Relaxed surfaces of LaNiZn (Pnma)

Miller indices refer to the conventional cell with roughly a = 7.3 Å, b = 4.2 Å, c = 7.9 Å. A slab's termination, or an adsorbate's site, needn't be the most stable one. Unless it was free, the lattice is the bulk crystal's, which may come from another functional.

A (101) slab with N added as an adsorbate (La16NNi16Zn16), relaxed in r2SCAN with the first 28 atoms held:
49
Lattice="8.3959 0 0 0 10.6012 0 0 0 24.7379" pbc="T T F"
La 3.148 10.001 6.626
La 7.346 10.001 6.626
Ni 1.049 7.851 6.939
Ni 5.247 7.851 6.939
La 1.049 5.104 7.052
La 5.247 5.104 7.052
Zn 3.148 2.715 7.564
Zn 7.346 2.715 7.564
Ni 1.049 1.169 7.855
Ni 5.247 1.169 7.855
Zn 3.148 7.287 8.101
Zn 7.346 7.287 8.101
Zn 1.049 9.275 8.854
Zn 5.247 9.275 8.854
Ni 3.148 4.812 9.112
Ni 7.346 4.812 9.112
Zn 1.049 3.25 9.48
Zn 5.247 3.25 9.48
La 3.148 0.882 9.896
La 7.346 0.882 9.896
Ni 3.148 8.685 10.347
Ni 7.346 8.685 10.347
La 1.049 6.638 10.422
La 5.247 6.638 10.422
La 3.148 3.963 11.815
La 7.346 3.963 11.815
Ni 1.049 1.916 11.891
Ni 5.247 1.916 11.891
La 1.036 9.661 12.318
La 5.261 9.661 12.318
Zn 7.346 7.291 12.715
Zn 3.148 7.301 12.808
Zn 3.149 1.18 13.318
Zn 7.346 1.25 13.289
Ni 1.056 5.887 13.323
Ni 5.241 5.887 13.324
Zn 1.005 3.373 14.084
Zn 5.291 3.373 14.082
Ni 7.346 9.24 14.319
Ni 3.148 9.388 14.309
Zn 1.115 7.939 14.752
Zn 5.18 7.941 14.752
Ni 3.148 2.813 15.025
Ni 7.345 2.848 15.166
La 7.344 5.582 15.24
La 3.149 5.398 15.293
La 0.898 0.627 15.819
La 5.4 0.628 15.819
N 7.348 1.497 16.386

A (101) slab with N added as an adsorbate (La16NNi16Zn16), relaxed in r2SCAN with the first 28 atoms held:
49
Lattice="8.3959 0 0 0 10.6012 0 0 0 24.7379" pbc="T T F"
La 3.148 10.001 6.626
La 7.346 10.001 6.626
Ni 1.049 7.851 6.939
Ni 5.247 7.851 6.939
La 1.049 5.104 7.052
La 5.247 5.104 7.052
Zn 3.148 2.715 7.564
Zn 7.346 2.715 7.564
Ni 1.049 1.169 7.855
Ni 5.247 1.169 7.855
Zn 3.148 7.287 8.101
Zn 7.346 7.287 8.101
Zn 1.049 9.275 8.854
Zn 5.247 9.275 8.854
Ni 3.148 4.812 9.112
Ni 7.346 4.812 9.112
Zn 1.049 3.25 9.48
Zn 5.247 3.25 9.48
La 3.148 0.882 9.896
La 7.346 0.882 9.896
Ni 3.148 8.685 10.347
Ni 7.346 8.685 10.347
La 1.049 6.638 10.422
La 5.247 6.638 10.422
La 3.148 3.963 11.815
La 7.346 3.963 11.815
Ni 1.049 1.916 11.891
Ni 5.247 1.916 11.891
La 5.247 9.627 12.216
La 1.049 9.573 12.319
Zn 3.164 7.282 12.842
Zn 7.331 7.282 12.842
Zn 3.153 1.147 13.168
Zn 7.342 1.147 13.168
Ni 5.247 5.899 13.308
Ni 1.049 6.037 13.454
Zn 5.247 3.488 14.123
Zn 1.049 3.578 14.088
Ni 3.158 9.446 14.363
Ni 7.337 9.446 14.363
Zn 5.247 8.001 14.745
Ni 3.128 2.713 14.955
Ni 7.367 2.713 14.955
Zn 1.049 8.182 15.015
La 5.247 0.659 15.473
La 1.049 0.854 15.496
La 3.112 5.614 15.563
La 7.382 5.614 15.563
N 1.049 6.335 15.63
